Relaxed structures from a DFT study of these cases:
- H2 adsorbed on a full inhibitor layer of HCOOH (bound by HCOOH + OH* → CHO2* + H2O; 4.5 per nm²) on amorphous Al2O3 with 7.2 OH per nm²
- the reaction CHO2* + H2 → HCOOH + H* at a full inhibitor layer of HCOOH (bound by HCOOH + OH* → CHO2* + H2O; 4.5 per nm²) on amorphous Al2O3 with 7.2 OH per nm²

They can include metastable forms and reference structures, such as a clean host or a free molecule. Learned potentials proposed many of the starting structures, and made any amorphous part.

A slab (Al36C5H16O66), relaxed in r2SCAN+rVV10 with the first 52 atoms held:
123
Lattice="10.3634 0 0 -0.0736 10.699 0 0 0 27.5" pbc="T T F"
H 0.559 4.656 6
H 9.607 0.713 6.199
H 5.632 10.403 6.731
O 0.467 5.129 6.829
O 9.748 10.666 6.761
H 9.216 6.821 7.071
O 5.081 10.394 7.52
H 5.85 3.325 7.611
H 1.074 0.032 7.696
O 8.667 6.339 7.703
O 9.895 2.857 7.856
O 7.309 9.059 7.923
O 7.394 1.112 8.008
O 5.21 2.731 8.013
O 2.407 3.369 8.13
Al 9.449 4.684 8.081
Al 1.776 5.05 8.104
O 2.843 6.349 8.106
Al 8.641 10.293 8.097
O 1.708 0.529 8.281
Al 1.059 2.227 8.485
Al 5.694 1.061 8.626
O 7.882 4.029 8.639
O 9.609 8.793 8.656
Al 8.473 2.212 8.85
Al 5.698 9.097 8.78
Al 8.071 7.672 8.858
O 3.776 9.044 9.201
Al 3.864 3.176 9.336
O 0.419 4.942 9.326
O 9.387 0.712 9.424
Al 3.141 7.388 9.432
O 4.031 1.361 9.509
O 6.329 7.542 9.528
Al 2.936 10.63 9.5
O 5.972 10.427 9.972
Al 6.879 4.149 10.114
O 0.801 2.328 10.245
O 5.134 4.168 10.174
Al 10.305 8.272 10.16
O 1.593 7.613 10.329
O 9.011 7.104 10.36
O 7.605 2.534 10.503
O 2.728 4.054 10.619
Al 0.226 0.58 10.739
O 4.096 6.629 10.674
Al 0.954 4.024 10.781
O 1.936 10.629 10.955
O 7.274 5.504 11.122
Al 5.875 6.843 11.183
O 9.971 9.604 11.252
Al 4.009 4.947 11.604
Al 5.918 10.112 11.638
Al 8.879 5.943 11.711
O 10.06 4.572 11.943
Al 8.042 1.812 12.108
Al 1.999 7.278 12.063
O 6.405 8.431 12.183
O 9.754 1.275 12.276
O 4.406 10.507 12.474
O 6.894 0.549 12.592
O 2.487 5.661 12.566
O 5.235 5.972 12.619
O 0.289 7.464 12.654
Al 2.557 10.402 12.694
O 4.49 3.582 12.761
Al 10.09 9.173 12.901
O 2.756 8.529 13.038
O 2.306 1.451 13.212
O 7.607 3.141 13.157
O 8.634 5.97 13.531
O 0.887 10.226 13.577
Al 5.997 3.331 13.743
Al 3.496 2.543 13.751
Al 9.694 4.372 13.788
Al 0.441 1.209 13.87
Al 7.101 8.461 13.857
Al 5.333 0.212 14.018
O 8.846 8.625 13.998
O 0.214 2.914 14.337
Al 2.279 5.419 14.299
Al 5.153 6.147 14.32
Al 10.022 7.064 14.393
O 5.052 1.896 14.459
O 0.576 5.521 14.522
H 1.613 3.363 14.751
O 2.586 3.722 14.752
O 6.538 7.109 14.805
O 6.553 9.908 14.765
O 3.703 10.075 14.836
O 5.99 4.675 14.899
O 3.52 6.593 14.874
Al 2.819 8.365 14.891
O 9.139 1.004 15.087
Al 7.571 5.559 15.201
O 1.045 8.019 15.178
O 8.705 4.194 15.322
H 3.368 10.552 15.61
O 1.52 1.024 15.797
Al 9.375 2.644 15.83
Al 7.88 10.61 15.752
O 9.065 6.783 15.972
H 0.914 8.048 16.176
O 3.145 8.51 16.732
O 6.839 0.879 16.832
C 1.332 1.704 16.827
O 8.44 9.366 16.898
O 0.41 2.56 17.001
O 7.494 5.898 17.145
C 8.539 6.571 17.116
O 8.139 2.641 17.26
H 2.717 5.291 17.361
C 7.152 1.923 17.482
H 2.033 5.02 17.469
H 2.024 1.581 17.672
O 1.184 8.069 17.737
C 2.397 8.305 17.754
H 9.03 6.95 18.012
C 9.086 9.774 17.965
O 9.49 0.223 18.178
H 6.481 2.21 18.298
H 2.924 8.361 18.719
H 9.308 8.968 18.679

A slab (Al36C5H16O66), relaxed in r2SCAN+rVV10 with the first 52 atoms held:
123
Lattice="10.3634 0 0 -0.0736 10.699 0 0 0 27.5" pbc="T T F"
H 0.559 4.656 6
H 9.607 0.713 6.199
H 5.632 10.403 6.731
O 0.467 5.129 6.829
O 9.748 10.666 6.761
H 9.216 6.821 7.071
O 5.081 10.394 7.52
H 5.85 3.325 7.611
H 1.074 0.032 7.696
O 8.667 6.339 7.703
O 9.895 2.857 7.856
O 7.309 9.059 7.923
O 7.394 1.112 8.008
O 5.21 2.731 8.013
O 2.407 3.369 8.13
Al 9.449 4.684 8.081
Al 1.776 5.05 8.104
O 2.843 6.349 8.106
Al 8.641 10.293 8.097
O 1.708 0.529 8.281
Al 1.059 2.227 8.485
Al 5.694 1.061 8.626
O 7.882 4.029 8.639
O 9.609 8.793 8.656
Al 8.473 2.212 8.85
Al 5.698 9.097 8.78
Al 8.071 7.672 8.858
O 3.776 9.044 9.201
Al 3.864 3.176 9.336
O 0.419 4.942 9.326
O 9.387 0.712 9.424
Al 3.141 7.388 9.432
O 4.031 1.361 9.509
O 6.329 7.542 9.528
Al 2.936 10.63 9.5
O 5.972 10.427 9.972
Al 6.879 4.149 10.114
O 0.801 2.328 10.245
O 5.134 4.168 10.174
Al 10.305 8.272 10.16
O 1.593 7.613 10.329
O 9.011 7.104 10.36
O 7.605 2.534 10.503
O 2.728 4.054 10.619
Al 0.226 0.58 10.739
O 4.096 6.629 10.674
Al 0.954 4.024 10.781
O 1.936 10.629 10.955
O 7.274 5.504 11.122
Al 5.875 6.843 11.183
O 9.971 9.604 11.252
Al 4.009 4.947 11.604
Al 5.921 10.111 11.638
Al 8.878 5.943 11.711
O 10.058 4.57 11.943
Al 8.041 1.812 12.108
Al 1.997 7.276 12.062
O 6.406 8.43 12.182
O 9.754 1.277 12.275
O 4.407 10.507 12.468
O 6.897 0.548 12.593
O 2.486 5.658 12.565
O 5.234 5.973 12.62
O 0.288 7.465 12.656
Al 2.56 10.402 12.698
O 4.486 3.585 12.765
Al 10.088 9.173 12.901
O 2.757 8.524 13.035
O 2.303 1.456 13.211
O 7.605 3.14 13.157
O 8.633 5.97 13.532
O 0.886 10.226 13.575
Al 5.994 3.331 13.743
Al 3.492 2.548 13.754
Al 9.695 4.37 13.788
Al 0.441 1.209 13.863
Al 7.098 8.459 13.857
Al 5.324 0.213 14.016
O 8.843 8.627 14
O 0.214 2.911 14.342
Al 2.278 5.419 14.298
Al 5.152 6.145 14.322
Al 10.021 7.063 14.394
O 5.048 1.897 14.458
O 0.575 5.522 14.514
H 1.612 3.364 14.762
O 2.584 3.724 14.766
O 6.537 7.108 14.807
O 6.539 9.904 14.763
O 3.669 10.097 14.813
O 5.99 4.674 14.9
O 3.517 6.593 14.875
Al 2.818 8.366 14.886
O 9.132 0.999 15.085
Al 7.571 5.558 15.202
O 1.046 8.02 15.182
O 8.706 4.192 15.322
H 3.291 10.596 15.555
Al 7.87 10.607 15.749
O 1.524 1.007 15.797
Al 9.368 2.637 15.829
O 9.068 6.782 15.973
H 0.915 8.071 16.178
O 3.164 8.526 16.718
O 6.83 0.878 16.827
C 1.322 1.672 16.835
O 8.425 9.361 16.895
O 0.399 2.527 17.006
O 7.499 5.892 17.146
C 8.544 6.564 17.117
O 8.131 2.639 17.256
H 1.405 4.865 17.443
C 7.143 1.922 17.477
H 1.484 5.596 17.56
H 2 1.535 17.688
O 1.206 8.137 17.747
C 2.422 8.362 17.749
H 9.037 6.939 18.014
C 9.06 9.766 17.97
O 9.459 0.215 18.191
H 6.472 2.209 18.293
H 2.954 8.442 18.71
H 9.275 8.957 18.683

A slab (Al36C4H14O64), relaxed in r2SCAN+rVV10 with the first 52 atoms held:
118
Lattice="10.3634 0 0 -0.0736 10.699 0 0 0 27.5" pbc="T T F"
H 0.559 4.656 6
H 9.607 0.713 6.199
H 5.632 10.403 6.731
O 0.467 5.129 6.829
O 9.748 10.666 6.761
H 9.216 6.821 7.071
O 5.081 10.394 7.52
H 5.85 3.325 7.611
H 1.074 0.032 7.696
O 8.667 6.339 7.703
O 9.895 2.857 7.856
O 7.309 9.059 7.923
O 7.394 1.112 8.008
O 5.21 2.731 8.013
O 2.407 3.369 8.13
Al 9.449 4.684 8.081
Al 1.776 5.05 8.104
O 2.843 6.349 8.106
Al 8.641 10.293 8.097
O 1.708 0.529 8.281
Al 1.059 2.227 8.485
Al 5.694 1.061 8.626
O 7.882 4.029 8.639
O 9.609 8.793 8.656
Al 8.473 2.212 8.85
Al 5.698 9.097 8.78
Al 8.071 7.672 8.858
O 3.776 9.044 9.201
Al 3.864 3.176 9.336
O 0.419 4.942 9.326
O 9.387 0.712 9.424
Al 3.141 7.388 9.432
O 4.031 1.361 9.509
O 6.329 7.542 9.528
Al 2.936 10.63 9.5
O 5.972 10.427 9.972
Al 6.879 4.149 10.114
O 0.801 2.328 10.245
O 5.134 4.168 10.174
Al 10.305 8.272 10.16
O 1.593 7.613 10.329
O 9.011 7.104 10.36
O 7.605 2.534 10.503
O 2.728 4.054 10.619
Al 0.226 0.58 10.739
O 4.096 6.629 10.674
Al 0.954 4.024 10.781
O 1.936 10.629 10.955
O 7.274 5.504 11.122
Al 5.875 6.843 11.183
O 9.971 9.604 11.252
Al 4.009 4.947 11.604
Al 5.879 10.11 11.646
Al 8.883 5.927 11.709
O 10.059 4.554 11.936
Al 7.996 1.816 12.089
Al 2.026 7.23 12.087
O 9.713 1.309 12.215
O 6.383 8.436 12.192
O 6.875 0.539 12.591
O 5.297 5.914 12.57
O 0.299 7.442 12.63
O 4.386 10.505 12.551
O 2.527 5.646 12.672
Al 2.526 10.425 12.672
O 4.507 3.547 12.75
Al 10.138 9.142 12.894
O 2.707 8.59 13.024
O 7.602 3.118 13.159
O 2.324 1.434 13.309
O 8.656 5.948 13.533
O 0.843 10.294 13.572
Al 0.335 1.266 13.729
Al 6.002 3.316 13.743
Al 3.518 2.561 13.791
Al 9.769 4.372 13.796
Al 7.142 8.459 13.843
O 8.88 8.614 13.974
Al 5.375 0.2 14.056
O 0.311 2.919 14.324
Al 5.258 6.141 14.252
Al 10.036 7.048 14.37
O 5.073 1.881 14.484
O 0.596 5.537 14.495
Al 2.333 5.489 14.581
O 3.689 6.701 14.692
O 2.683 3.736 14.841
O 6.621 7.096 14.786
O 6.647 9.918 14.764
H 1.734 3.377 14.875
O 6.036 4.666 14.888
Al 2.901 8.326 14.852
O 3.926 9.881 15.048
O 9.275 1.042 15.082
O 1.063 8.087 15.108
Al 7.629 5.519 15.193
O 8.767 4.161 15.325
Al 7.968 10.67 15.688
Al 9.578 2.688 15.919
O 9.116 6.815 15.981
H 0.818 8.3 16.035
H 4.03 10.019 16
O 2.262 5.915 16.574
O 6.876 0.904 16.741
O 3.032 8.04 16.735
O 8.731 9.563 16.827
H 0.421 2.625 16.961
O 7.535 5.891 17.12
C 8.553 6.608 17.104
C 2.668 6.912 17.21
O 8.226 2.578 17.317
C 7.168 1.943 17.417
C 9.813 9.756 17.529
O 0.336 8.928 17.649
H 9.958 0.032 18.043
H 8.98 7.053 18.004
H 6.415 2.279 18.139
H 2.713 6.829 18.303
